Relaxed point defects in AgInS2 (Pna21)

Each is one defect in a periodic cell, named by the atoms that it adds and removes. Nearby atoms may have rearranged, and its site needn't be the most stable one. Unless it was free, the lattice is the bulk crystal's, which may come from another functional.

P in place of one S atom (Ag12In12PS23, charge +1), loosely relaxed in r2SCAN:
48
Lattice="-7.0493 0 6.7441 0 -8.2986 6.7441 7.0493 8.2986 6.7441" pbc="T T T"
Ag -1.065 -1.64 3.738
S -0.576 -5.227 5.71
S 3.026 1.009 5.824
S -3.976 1.047 5.88
S -0.553 3.121 6.035
S 2.948 5.216 6.014
S -0.592 -1.175 6.108
Ag 0.666 0.978 6.729
Ag 4.219 3.094 6.72
In 0.536 -3.303 6.78
In -2.988 -1.03 6.769
S 0.83 -6.251 9.128
P 0.912 -4.085 9.181
S -6.607 -3.169 9.213
S 4.007 -1.069 9.216
S 3.994 7.363 9.222
S -3.125 -5.209 9.262
S -3.155 -0.935 9.253
S 0.652 1.014 9.289
S 4.089 3.05 9.262
S 0.642 5.188 9.309
S -2.705 3.203 9.387
In 6.45 3.023 9.994
Ag -4.229 -3.082 10.143
In 3.003 0.991 10.108
In -3.993 1.25 10.103
In -0.375 3.109 10.146
In -4.199 -7.269 10.163
Ag 2.879 -3.101 10.25
Ag 3.072 5.181 10.213
Ag -0.903 -0.664 10.297
In -1.104 -4.657 10.467
S 3.02 0.99 12.58
S -0.429 3.104 12.619
S -4.168 -3.079 12.652
S -0.623 -1.144 12.721
S 2.923 5.224 12.747
S -0.581 7.265 12.741
Ag -6.422 -7.224 13.44
In -3 -1.066 13.479
In 4.108 -1.023 13.49
Ag 0.653 0.95 13.498
Ag 4.166 3.089 13.476
In 0.551 5.197 13.482
Ag -2.994 -5.102 13.627
In 0.612 -3.128 13.584
S 0.543 0.959 16.037
Ag -0.684 -1.124 16.942

P in place of one S atom (Ag12In12PS23, charge +3), loosely relaxed in r2SCAN:
48
Lattice="-7.0493 0 6.7441 0 -8.2986 6.7441 7.0493 8.2986 6.7441" pbc="T T T"
P 1.233 1.827 2.205
Ag -0.958 -1.585 3.596
S -0.585 3.204 5.787
S -0.558 -0.992 5.944
S -3.974 0.945 5.943
S 3.027 0.948 5.876
S 2.959 5.128 5.926
S -0.483 -5.122 5.956
In -2.905 -1.143 6.746
Ag 0.603 1.169 6.71
In 0.577 -3.03 6.82
Ag 4.189 3.047 6.795
S -4.051 2.94 8.991
S 0.386 5.349 9.144
S -2.964 -1.31 9.244
S 3.958 7.177 9.222
S -2.879 -5.361 9.26
S -6.414 -3.175 9.343
S 0.348 -2.8 9.263
S 4.064 -1.14 9.281
S 0.702 1.15 9.272
S 4.181 3.043 9.339
In -0.581 -4.954 10.043
In 3.076 0.937 10.107
Ag 2.735 5.052 10.091
In -4.045 -7.352 10.18
Ag 2.714 -3.079 10.189
In 6.526 3.08 10.189
Ag -4.056 -3.433 10.298
Ag -0.712 -0.691 10.276
In -4.19 0.467 10.252
In 0.304 3.277 10.348
S 3.032 0.946 12.58
S -0.45 3.184 12.647
S 2.928 5.169 12.654
S -4.101 -3.069 12.766
S -0.538 -0.958 12.761
S -0.563 7.234 12.813
In 0.59 -3.07 13.397
Ag -6.447 -7.285 13.474
Ag -2.911 -5.153 13.485
In 4.077 -1.09 13.481
Ag 4.136 3.065 13.456
In -2.865 -1.052 13.563
Ag 0.711 1.124 13.643
In 0.639 5.201 13.614
S 0.645 1.049 16.164
Ag -0.686 -0.923 17.051

P in place of one S atom (Ag12In12PS23, charge +2, atomic moments summing to 0.7 μB), loosely relaxed in r2SCAN:
48
Lattice="-7.0493 0 6.7441 0 -8.2986 6.7441 7.0493 8.2986 6.7441" pbc="T T T"
P 1.219 1.785 2.236
Ag -0.969 -1.539 3.589
S -0.582 3.203 5.837
S -0.487 -5.103 5.912
S -3.983 0.948 5.877
S 3.063 0.926 5.921
S 2.957 5.144 5.921
S -0.576 -0.996 5.952
In -2.932 -1.106 6.742
Ag 0.625 1.151 6.696
In 0.574 -3.037 6.81
Ag 4.171 3.067 6.791
S -4.011 2.874 9.068
S -2.954 -1.264 9.235
S 0.393 5.353 9.157
S 3.938 7.181 9.207
S -2.848 -5.344 9.275
S -6.435 -3.145 9.321
S 0.335 -2.827 9.255
S 4.073 -1.161 9.3
S 0.709 1.145 9.275
S 4.176 3.037 9.333
In -4.041 -7.328 10.145
In -0.539 -5 10.086
In 3.085 0.923 10.1
Ag 2.743 5.05 10.105
Ag 2.693 -3.116 10.168
In 6.53 3.11 10.175
Ag -4.052 -3.381 10.25
Ag -0.687 -0.711 10.287
In -4.253 0.442 10.302
In 0.302 3.273 10.339
S 3.043 0.954 12.575
S -0.46 3.193 12.633
S -4.119 -3.077 12.746
S 2.923 5.174 12.666
S -0.541 -0.977 12.774
S -0.572 7.245 12.81
In 0.599 -3.081 13.409
Ag -6.431 -7.267 13.468
Ag -2.925 -5.183 13.529
In 4.081 -1.09 13.473
Ag 4.147 3.071 13.477
In -2.873 -1.104 13.577
Ag 0.707 1.126 13.611
In 0.623 5.218 13.6
S 0.645 1.082 16.128
Ag -0.658 -0.893 17.044

P in place of one S atom (Ag24In24PS47, charge -1), relaxed in r2SCAN:
96
Lattice="-7.0493 -8.2986 -6.7441 -7.0493 8.2986 -6.7441 14.0985 0 -6.7441" pbc="T T T"
S 0.6 1.061 -17.587
Ag 2.894 -3.113 -16.788
Ag -0.647 -1.017 -16.792
In -4.072 1.054 -16.833
In 2.946 1.053 -16.84
S 3.011 1.003 -14.356
S -0.522 3.123 -14.357
S -4.159 -3.079 -14.256
S -7.693 -1.059 -14.265
S -4.045 1.007 -14.345
S 2.915 -3.078 -14.239
S -0.621 -1.062 -14.242
S 2.915 5.208 -14.23
In 0.566 -3.099 -13.458
In -10.044 -1.033 -13.458
In -2.977 -1.039 -13.466
In 4.109 -1.03 -13.475
In 0.535 5.175 -13.518
Ag 4.19 -5.181 -13.402
Ag -6.432 1.04 -13.425
Ag 0.634 1.051 -13.428
Ag -2.89 3.122 -13.441
Ag 4.151 3.096 -13.433
S -6.562 -3.146 -11.006
S 0.519 -3.139 -10.971
S -10.083 -1.002 -10.981
S -3.014 -1.017 -10.982
S 3.995 -0.986 -10.993
S 0.494 5.163 -11.014
S 7.552 5.177 -10.975
S 4.016 7.287 -10.968
S 0.614 -7.24 -10.864
S -2.897 -5.212 -10.885
S 4.151 -5.233 -10.868
P 7.623 -3.027 -10.885
S -6.41 1.047 -10.878
S 0.608 1.072 -10.874
S 7.655 1.064 -10.862
S -9.926 3.065 -10.875
S -2.919 3.083 -10.88
S 4.149 3.096 -10.875
In -7.612 -5.19 -10.077
In -0.545 -5.19 -10.087
In 6.554 -5.088 -10.136
Ag 9.891 -3.166 -10.076
Ag -4.183 -3.116 -10.074
Ag 2.928 -3.132 -10.067
Ag 6.39 -1.115 -10.077
Ag -7.702 -1.046 -10.069
In -4.064 1.031 -10.073
In 10.015 1.024 -10.099
In 2.963 1.059 -10.095
In -7.587 3.079 -10.082
In -0.558 3.125 -10.118
In 6.509 3.116 -10.09
Ag 2.866 5.184 -10.064
Ag -0.648 7.25 -10.074
Ag -0.631 -1.038 -10.048
Ag -4.172 5.179 -10.045
S -4.04 -7.272 -7.597
S -0.528 -5.153 -7.601
S -7.545 -5.148 -7.618
S -4.185 -3.065 -7.555
S -7.673 -1.094 -7.555
S -4.037 0.997 -7.594
S 3.005 1.008 -7.608
S 10.077 1.016 -7.611
S -7.543 3.126 -7.597
S -0.521 3.145 -7.631
S 6.55 3.148 -7.601
S 2.893 -3.075 -7.508
S -0.638 -1.065 -7.5
S 6.415 -1.047 -7.487
S -4.157 5.216 -7.497
S -7.675 7.253 -7.49
Ag -2.94 -5.127 -6.677
In 0.539 -3.101 -6.718
In -3.002 -1.079 -6.711
In 4.069 -1.039 -6.71
In 11.111 -1.041 -6.709
Ag -6.445 0.976 -6.67
Ag 0.613 1.041 -6.686
Ag 7.696 1.037 -6.672
Ag -2.899 3.108 -6.673
Ag 4.152 3.113 -6.691
In -6.516 5.199 -6.718
In 0.53 5.196 -6.737
Ag -6.429 -7.223 -6.633
In -6.511 -3.117 -6.585
S 0.493 -3.149 -4.232
S -2.983 -1.007 -4.228
S 4.002 -1.009 -4.224
S 0.629 1.081 -4.141
S -2.913 3.081 -4.13
Ag -0.614 -1.022 -3.298
In 2.971 1.057 -3.336

P in place of one S atom (Ag24In24PS47, atomic moments summing to 0.6 μB), relaxed in r2SCAN:
96
Lattice="-7.0493 -8.2986 -6.7441 -7.0493 8.2986 -6.7441 14.0985 0 -6.7441" pbc="T T T"
S 0.62 1.057 -17.611
Ag 2.91 -3.108 -16.793
Ag -0.627 -1.038 -16.794
In 2.963 1.04 -16.836
In -4.05 1.055 -16.835
S -4.013 1.013 -14.35
S -4.127 -3.081 -14.253
S -7.656 -1.058 -14.258
S 3.047 1.009 -14.349
S -0.495 3.113 -14.337
S 2.925 -3.081 -14.245
S -0.605 -1.062 -14.247
S 2.925 5.217 -14.231
In 0.57 -3.099 -13.466
In -10.007 -1.036 -13.469
In -2.959 -1.038 -13.465
In 4.123 -1.044 -13.482
In 0.553 5.165 -13.472
Ag 4.193 -5.177 -13.417
Ag -6.397 1.037 -13.43
Ag 0.659 1.03 -13.421
Ag -2.877 3.119 -13.427
Ag 4.182 3.114 -13.424
S -6.531 -3.138 -10.997
S 0.522 -3.134 -10.981
S -10.057 -0.997 -10.985
S -3.014 -0.998 -10.981
S 4.099 -1.027 -10.979
S 0.518 5.157 -10.987
S 7.575 5.172 -10.985
S 4.037 7.288 -10.976
S 0.641 -7.234 -10.872
S -2.882 -5.212 -10.879
S 4.173 -5.216 -10.869
P 7.636 -3.025 -10.894
S 0.66 1.049 -10.871
S -6.426 1.08 -10.88
S 7.694 1.094 -10.889
S -9.976 3.11 -10.874
S -2.881 3.085 -10.875
S 4.165 3.083 -10.876
In -7.58 -5.187 -10.088
In -0.529 -5.192 -10.093
In 6.556 -5.133 -10.107
Ag -4.148 -3.115 -10.067
Ag 2.908 -3.125 -10.062
Ag -7.669 -1.038 -10.072
Ag -0.628 -1.038 -10.062
In 3.013 1.031 -10.09
In -4.069 1.054 -10.09
In 10.044 1.063 -10.095
In -7.598 3.119 -10.095
In -0.522 3.099 -10.101
In 6.517 3.128 -10.091
Ag -4.144 5.177 -10.055
Ag 2.9 5.179 -10.054
Ag -0.621 7.259 -10.064
Ag 9.95 -3.076 -10.05
Ag 6.482 -1.044 -10.045
S -4.01 -7.278 -7.605
S -0.486 -5.156 -7.608
S -7.526 -5.146 -7.622
S -4.009 1.011 -7.608
S 3.046 1.01 -7.608
S 10.094 1.019 -7.612
S -7.533 3.146 -7.614
S -0.483 3.142 -7.618
S 6.566 3.144 -7.609
S -4.132 -3.085 -7.537
S 2.919 -3.08 -7.511
S -7.642 -1.07 -7.54
S -0.603 -1.055 -7.511
S 6.448 -1.058 -7.479
S -4.128 5.217 -7.508
S -7.653 7.244 -7.509
Ag -6.402 -7.245 -6.676
Ag -2.877 -5.164 -6.687
In -6.477 -3.105 -6.65
In 0.565 -3.098 -6.73
In -2.964 -1.06 -6.747
In 4.088 -1.045 -6.711
In 11.145 -1.03 -6.711
Ag -6.405 1.026 -6.7
Ag 0.655 1.041 -6.688
Ag 7.71 1.047 -6.675
Ag -2.871 3.118 -6.687
Ag 4.176 3.119 -6.683
In -6.481 5.202 -6.725
In 0.566 5.198 -6.73
S -2.987 -0.985 -4.251
S 0.518 -3.135 -4.243
S 4.037 -1.007 -4.23
S 0.639 1.068 -4.141
S -2.883 3.098 -4.141
Ag -0.611 -1.03 -3.315
In 2.987 1.052 -3.344

Cu in place of one In atom (Ag12CuIn11S24, charge -2), loosely relaxed in r2SCAN:
48
Lattice="-7.0493 0 6.7441 0 -8.2986 6.7441 7.0493 8.2986 6.7441" pbc="T T T"
S 0.577 1.066 2.617
Ag -0.651 -1.045 3.546
S -0.402 -5.009 5.911
S -4.017 0.979 5.877
S 3.026 0.997 5.859
S -0.5 3.132 5.863
S -0.527 -1.214 6.037
S 2.914 5.231 5.955
In -2.836 -1.046 6.735
Ag 0.559 0.938 6.74
Cu 0.551 -3.105 6.763
Ag 4.157 3.102 6.777
S 0.479 -3.156 9.049
S -6.566 -3.139 9.237
S -3.05 -0.998 9.235
S 4.032 -1.011 9.217
S 0.508 5.148 9.224
S 4.028 7.3 9.228
S -2.921 -5.203 9.339
S 0.599 1.046 9.343
S -2.922 3.095 9.332
S 4.156 3.077 9.337
In -4.066 -7.238 10.147
In -0.52 -5.098 10.09
Ag 2.746 -3.111 10.122
Ag -0.612 -1.174 10.129
In -4.111 1.045 10.115
In 2.969 1.032 10.097
In -0.57 3.088 10.108
Ag 2.901 5.17 10.186
Ag -4.177 -3.107 10.272
In 6.508 3.113 10.251
S 3.04 1.023 12.59
S -0.487 3.16 12.594
S -0.624 -1.055 12.706
S 2.924 5.223 12.733
S -0.591 7.259 12.72
S -4.319 -3.085 12.782
In -3.039 -1.146 13.44
Ag -6.45 -7.141 13.532
Ag -2.954 -5.09 13.465
In 0.539 -3.105 13.471
In 4.095 -1.028 13.488
Ag 0.637 1.034 13.53
Ag 4.291 3.129 13.513
In 0.579 5.21 13.523
S 0.624 1.08 16.087
Ag -0.633 -1.031 16.899

Cu in place of one In atom (Ag12CuIn11S24, atomic moments summing to 1.6 μB), loosely relaxed in r2SCAN:
48
Lattice="-7.0493 0 6.7441 0 -8.2986 6.7441 7.0493 8.2986 6.7441" pbc="T T T"
S 0.589 1.054 2.597
Ag -0.632 -1.081 3.514
S -0.405 -4.977 5.933
S -3.986 0.974 5.894
S 3.01 1.012 5.853
S -0.554 3.129 5.874
S -0.5 -1.217 6.016
S 2.901 5.228 5.961
Ag 0.585 0.976 6.727
Cu 0.547 -3.089 6.795
In -2.858 -1.082 6.767
Ag 4.155 3.11 6.791
S 0.496 -3.176 9.084
S -6.539 -3.128 9.221
S 4.017 -1.01 9.229
S 0.499 5.15 9.244
S 4.045 7.297 9.244
S -2.915 -5.199 9.334
S -3.006 -1.018 9.257
S 0.592 1.048 9.327
S -2.939 3.093 9.304
S 4.163 3.085 9.356
In -4.063 -7.253 10.147
In -0.534 -5.151 10.104
Ag 2.793 -3.121 10.132
Ag -0.573 -1.151 10.123
In -4.097 1.039 10.1
In 2.959 1.045 10.108
In -0.586 3.095 10.117
Ag -4.179 -3.135 10.233
In 6.516 3.135 10.205
Ag 2.891 5.178 10.167
S 3.032 1.026 12.611
S -0.499 3.153 12.606
S -4.351 -3.067 12.742
S -0.655 -1.076 12.708
S 2.941 5.208 12.721
S -0.586 7.285 12.717
Ag -2.982 -5.061 13.442
Ag -6.419 -7.131 13.503
In 0.538 -3.111 13.504
In -3.049 -1.098 13.474
In 4.098 -1.036 13.502
Ag 0.623 1.009 13.524
Ag 4.261 3.106 13.5
In 0.577 5.216 13.493
S 0.621 1.089 16.104
Ag -0.641 -1.026 16.898

Cu in place of one In atom (Ag12CuIn11S24, charge +2, atomic moments summing to 1.6 μB), loosely relaxed in r2SCAN:
48
Lattice="-7.0493 0 6.7441 0 -8.2986 6.7441 7.0493 8.2986 6.7441" pbc="T T T"
S 0.616 0.994 2.657
Ag -0.648 -1.116 3.312
S -0.739 -2.16 5.748
S -0.806 -4.24 5.778
S 3.063 0.906 5.806
S -0.5 3.182 5.841
S -3.81 0.952 5.924
S 2.928 5.242 6.024
In -3.029 -1.269 6.736
Ag 4.064 3.06 6.748
Ag -6.04 0.573 6.962
Ag 1.02 1.589 6.985
Cu 0.935 -3.056 7.055
S -6.426 -3.095 9.14
S 0.631 -3.132 9.207
S -2.907 -1.082 9.204
S 0.414 5.197 9.231
S 3.988 -1.001 9.264
S -2.971 3.084 9.328
S 4.092 3.11 9.295
S 3.99 7.319 9.277
S -2.868 -5.17 9.389
S 0.589 1.081 9.356
In 6.441 3.277 10.045
In -0.475 -5.172 10.083
In -4.036 0.966 10.075
In -0.603 3.129 10.138
Ag 2.818 5.167 10.065
In -4.06 -7.209 10.181
Ag 2.926 -3.126 10.242
Ag -0.53 -1.124 10.152
In 2.963 1.066 10.158
Ag -4.131 -3.1 10.261
S 3.008 1.066 12.647
S -0.584 3.103 12.618
S 2.76 5.132 12.601
S -0.589 -1.002 12.714
S -0.65 7.304 12.673
S -4.181 -3.128 12.758
In 0.427 5.198 13.408
In 0.549 -3.05 13.497
In -2.947 -1.124 13.523
In 4.06 -0.984 13.535
Ag -2.844 -5.069 13.558
Ag 0.629 1.06 13.648
Ag 4.049 3.151 13.618
S 0.596 1.184 16.23
Ag -0.666 -0.961 16.852

Cu in place of one In atom (Ag12CuIn11S24, charge -1, atomic moments summing to 0.8 μB), loosely relaxed in r2SCAN:
48
Lattice="-7.0493 0 6.7441 0 -8.2986 6.7441 7.0493 8.2986 6.7441" pbc="T T T"
S 0.586 1.05 2.614
Ag -0.642 -1.075 3.527
S -0.409 -5.021 5.915
S -3.988 0.969 5.891
S 3.019 1.021 5.852
S -0.553 3.142 5.864
S -0.487 -1.204 6.026
S 2.904 5.227 5.957
Ag 0.571 0.98 6.734
Cu 0.541 -3.111 6.765
In -2.835 -1.08 6.752
Ag 4.165 3.113 6.786
S 0.488 -3.181 9.059
S -6.554 -3.144 9.223
S -3.018 -1.01 9.245
S 4.025 -1.006 9.228
S 0.502 5.15 9.231
S 4.038 7.302 9.234
S -2.927 -5.197 9.348
S 0.595 1.048 9.334
S -2.932 3.099 9.313
S 4.157 3.082 9.346
In -4.068 -7.247 10.148
In -0.532 -5.133 10.091
Ag 2.767 -3.11 10.131
Ag -0.584 -1.174 10.132
In -4.095 1.042 10.106
In 2.961 1.041 10.107
In -0.576 3.093 10.109
In 6.506 3.116 10.226
Ag 2.897 5.174 10.174
Ag -4.183 -3.112 10.253
S 3.032 1.015 12.6
S -0.487 3.154 12.594
S -0.645 -1.069 12.705
S 2.939 5.211 12.723
S -0.586 7.264 12.721
S -4.343 -3.032 12.76
Ag -6.425 -7.147 13.53
Ag -2.989 -5.059 13.452
In 0.537 -3.108 13.487
In -3.038 -1.091 13.467
In 4.097 -1.034 13.49
Ag 0.627 1.021 13.533
Ag 4.272 3.114 13.521
In 0.581 5.206 13.503
S 0.622 1.082 16.097
Ag -0.635 -1.031 16.904

Cu in place of one In atom (Ag12CuIn11S24, charge +1, atomic moments summing to 0.8 μB), relaxed in r2SCAN:
48
Lattice="-7.0493 0 6.7441 0 -8.2986 6.7441 7.0493 8.2986 6.7441" pbc="T T T"
S 0.577 1.045 2.608
Ag -0.631 -1.129 3.532
S -3.983 0.983 5.918
S 2.997 1.039 5.858
S -0.579 3.146 5.881
S -0.403 -4.989 5.955
S -0.469 -1.202 6.028
S 2.896 5.234 5.959
Ag 0.588 1.007 6.719
Cu 0.548 -3.087 6.788
In -2.85 -1.085 6.784
Ag 4.156 3.124 6.798
S 0.5 -3.167 9.066
S -6.526 -3.13 9.22
S 3.999 -1.002 9.236
S -2.925 -5.183 9.34
S -2.991 -1.023 9.278
S 0.58 1.058 9.323
S -2.958 3.099 9.289
S 0.491 5.164 9.253
S 4.069 7.3 9.261
S 4.165 3.096 9.365
In -0.536 -5.149 10.105
Ag 2.791 -3.124 10.133
Ag -0.556 -1.146 10.116
In -4.104 1.045 10.103
In 2.948 1.06 10.119
In -0.599 3.11 10.123
In -4.062 -7.256 10.159
Ag -4.195 -3.143 10.233
In 6.512 3.126 10.213
Ag 2.881 5.188 10.154
S 3.035 1.028 12.627
S -0.504 3.151 12.612
S -4.356 -3.048 12.732
S -0.665 -1.065 12.699
S 2.962 5.211 12.715
S -0.573 7.287 12.719
Ag -2.991 -5.032 13.427
Ag -6.412 -7.133 13.51
In 0.537 -3.092 13.517
In -3.052 -1.063 13.486
In 4.11 -1.036 13.509
Ag 0.623 1.005 13.521
Ag 4.26 3.111 13.497
In 0.587 5.213 13.481
S 0.628 1.09 16.108
Ag -0.656 -1.01 16.898

Ca in place of one In atom (Ag12CaIn11S24, charge -1), relaxed in r2SCAN:
48
Lattice="-7.0493 0 6.7441 0 -8.2986 6.7441 7.0493 8.2986 6.7441" pbc="T T T"
S 0.587 1.069 2.615
Ag -0.664 -1.055 3.398
S -0.573 -5.27 5.781
S -0.706 -0.934 5.906
S 3.064 1 5.859
S -4.117 1.059 5.853
S -0.466 3.089 5.973
S 2.931 5.227 5.979
In -2.985 -0.957 6.712
Ag 4.169 3.118 6.749
Ca 0.61 -3.099 6.795
Ag 0.689 0.953 6.81
S -6.583 -3.183 9.236
S -3.071 -0.985 9.199
S 4.027 -1.009 9.217
S 0.499 5.155 9.22
S 3.985 7.298 9.231
S -2.912 -5.228 9.34
S -2.91 3.08 9.347
S 4.095 3.081 9.291
S 0.599 1.037 9.365
S 0.468 -3.17 9.472
In -4.109 -7.24 10.121
Ag -4.183 -3.114 10.147
In -4.106 1.047 10.124
In 2.966 1.03 10.104
In 6.442 3.04 10.112
In -0.549 3.099 10.102
In -0.581 -5.209 10.24
Ag 2.887 -3.128 10.157
Ag -0.712 -1.055 10.169
Ag 2.88 5.168 10.186
S -3.912 -3.056 12.641
S 3.069 1.024 12.58
S -0.487 3.153 12.584
S -0.506 -0.998 12.725
S 2.901 5.253 12.725
S -0.621 7.22 12.713
Ag -2.906 -5.192 13.531
In 0.56 -3.101 13.468
In -2.865 -1.041 13.465
In 4.076 -1.029 13.5
Ag 0.71 1.107 13.511
Ag 4.18 3.158 13.538
In 0.556 5.197 13.512
Ag -6.491 -7.251 13.562
S 0.601 1.035 16.037
Ag -0.642 -1.051 16.909

Ca in place of one In atom (Ag12CaIn11S24, charge +1), loosely relaxed in r2SCAN:
48
Lattice="-7.0493 0 6.7441 0 -8.2986 6.7441 7.0493 8.2986 6.7441" pbc="T T T"
S 0.554 1.039 2.58
Ag -0.723 -1.026 3.202
S -0.84 -1.901 5.682
S 3.122 0.774 5.737
S -0.618 -3.971 5.855
S -3.947 0.965 5.875
S -0.494 3.023 5.952
S 3.037 5.103 6.118
In -3.114 -1.232 6.662
Ag 4.147 2.846 6.808
Ag -6.209 0.569 6.87
Ag 1.168 1.492 6.992
Ca 1.304 -1.979 7.482
S 3.757 -1.075 9.033
S -6.526 -3.072 9.09
S -2.983 -1.068 9.132
S 0.349 5.139 9.169
S -2.932 -5.26 9.3
S 0.621 0.998 9.341
S -2.961 3.028 9.331
S 4.087 3.069 9.343
S 3.875 7.278 9.267
S 0.517 -3.168 9.686
In -4.111 0.952 10
Ag 2.723 5.112 10.046
In -4.172 -7.233 10.13
Ag -4.213 -3.141 10.112
In -0.606 3.051 10.085
In -0.616 -5.224 10.202
In 2.998 1.007 10.169
In 6.409 3.368 10.193
Ag -0.724 -1.053 10.286
Ag 2.987 -3.249 10.352
S -3.913 -3.069 12.604
S 3.111 1.06 12.645
S -0.542 3.032 12.565
S 2.743 5.093 12.604
S -0.714 7.221 12.576
S -0.231 -0.929 12.814
In -2.578 -1.167 13.312
In 0.623 -3.189 13.419
In 0.405 5.151 13.37
In 4.039 -1.046 13.546
Ag 4.294 3.179 13.499
Ag -2.955 -5.162 13.56
Ag 0.828 1.286 13.85
S 0.441 1.195 16.346
Ag -0.905 -1.098 16.756

Ca in place of one In atom (Ag12CaIn11S24, atomic moments summing to 0.8 μB), relaxed in r2SCAN:
48
Lattice="-7.0493 0 6.7441 0 -8.2986 6.7441 7.0493 8.2986 6.7441" pbc="T T T"
S 0.585 1.058 2.635
Ag -0.634 -1.102 3.387
S -0.585 -5.283 5.807
S -0.709 -0.919 5.894
S 3.069 1.007 5.88
S -4.104 1.08 5.868
S -0.472 3.088 6.002
S 2.949 5.222 5.985
In -2.984 -0.953 6.728
Ca 0.604 -3.086 6.821
Ag 0.689 0.949 6.792
Ag 4.187 3.122 6.766
S -6.535 -3.189 9.247
S -3.049 -0.98 9.218
S 4.043 -1.01 9.232
S 0.506 5.162 9.239
S 4.014 7.297 9.245
S -2.908 -5.223 9.343
S -2.908 3.083 9.348
S 4.11 3.097 9.308
S 0.611 1.041 9.355
S 0.477 -3.17 9.502
In -4.102 -7.249 10.127
In 2.978 1.036 10.109
In -4.097 1.055 10.145
In 6.454 3.036 10.121
In -0.545 3.101 10.113
Ag -4.146 -3.125 10.151
Ag 2.903 -3.125 10.158
Ag -0.681 -1.039 10.171
Ag 2.88 5.179 10.177
In -0.573 -5.21 10.264
S -3.908 -3.046 12.643
S 3.08 1.02 12.593
S -0.473 3.139 12.597
S -0.491 -1.003 12.724
S 2.925 5.252 12.723
S -0.586 7.232 12.741
Ag -2.889 -5.159 13.52
In 0.586 -3.096 13.49
In -2.847 -1.03 13.484
In 4.098 -1.037 13.508
Ag 0.727 1.088 13.523
Ag 4.163 3.161 13.534
In 0.569 5.185 13.507
Ag -6.447 -7.216 13.579
S 0.61 1.027 16.05
Ag -0.629 -1.046 16.938

Pd in place of one In atom (Ag12In11PdS24, charge -1, atomic moments summing to 1.6 μB), loosely relaxed in r2SCAN:
48
Lattice="-7.0493 0 6.7441 0 -8.2986 6.7441 7.0493 8.2986 6.7441" pbc="T T T"
S 0.61 1.054 2.597
Ag -0.664 -1.063 3.347
S -0.563 -1.049 5.848
S -4.014 1.018 5.882
S 3.044 1.026 5.853
S -0.564 3.12 5.945
S -0.406 -5.037 5.95
S 2.906 5.212 5.98
In -2.856 -1.018 6.724
Pd 0.444 -2.98 6.795
Ag 0.624 0.993 6.759
Ag 4.185 3.116 6.807
S 0.49 -3.258 9.206
S -6.534 -3.157 9.225
S -2.986 -0.988 9.219
S 4.019 -1.024 9.215
S 0.511 5.138 9.249
S 3.978 7.289 9.224
S -2.91 -5.231 9.337
S 0.605 1.024 9.346
S -2.915 3.093 9.317
S 4.164 3.075 9.362
In -4.09 -7.247 10.147
In -4.082 1.042 10.105
In 2.973 1.026 10.104
In -0.568 3.076 10.108
In -0.552 -5.204 10.187
Ag -4.118 -3.111 10.177
Ag 2.801 -3.127 10.168
Ag -0.571 -1.187 10.161
In 6.516 3.122 10.238
Ag 2.896 5.154 10.198
S 3.04 1.019 12.6
S -0.478 3.147 12.595
S -4.328 -3.019 12.683
S -0.626 -1.069 12.727
S 2.944 5.233 12.741
S -0.602 7.248 12.719
Ag -6.428 -7.2 13.517
Ag -3.015 -5.011 13.453
In 0.539 -3.117 13.506
In -3.029 -1.098 13.451
In 4.082 -1.041 13.492
Ag 0.638 1.023 13.538
Ag 4.253 3.111 13.502
In 0.582 5.199 13.503
S 0.6 1.074 16.105
Ag -0.647 -1.051 16.897

Pd in place of one In atom (Ag12In11PdS24, charge +1, atomic moments summing to 1.6 μB), relaxed in r2SCAN:
48
Lattice="-7.0493 0 6.7441 0 -8.2986 6.7441 7.0493 8.2986 6.7441" pbc="T T T"
S 0.597 1.037 2.605
Ag -0.628 -1.088 3.493
S -0.446 -5.098 5.94
S -3.986 1.013 5.904
S 3.001 1.035 5.855
S -0.576 3.152 5.867
S -0.52 -1.14 6.009
S 2.899 5.214 5.968
Pd 0.559 -3.081 6.732
Ag 0.584 1.03 6.709
In -2.921 -1.066 6.785
Ag 4.167 3.111 6.815
S 0.513 -3.156 9.111
S -6.544 -3.143 9.237
S 4.008 -1.019 9.235
S -2.921 -5.2 9.331
S -2.982 -1.017 9.274
S 0.593 1.06 9.309
S -2.938 3.101 9.289
S 0.501 5.156 9.255
S 4.05 7.295 9.257
S 4.146 3.089 9.363
In -4.073 -7.26 10.145
In -0.546 -5.179 10.094
In -4.081 1.049 10.104
In 2.953 1.043 10.109
In -0.579 3.101 10.12
Ag -4.167 -3.138 10.178
Ag 2.819 -3.136 10.175
Ag -0.547 -1.117 10.154
In 6.497 3.1 10.176
Ag 2.886 5.181 10.177
S 3.027 1.009 12.611
S -0.504 3.138 12.606
S -4.297 -3.036 12.691
S -0.636 -1.073 12.704
S 2.941 5.207 12.727
S -0.595 7.253 12.716
Ag -2.965 -5.013 13.437
Ag -6.414 -7.217 13.505
In 0.548 -3.107 13.527
In -3.006 -1.028 13.496
In 4.095 -1.045 13.51
Ag 0.628 1.015 13.523
Ag 4.218 3.084 13.491
In 0.567 5.193 13.496
S 0.62 1.069 16.098
Ag -0.648 -1.034 16.9
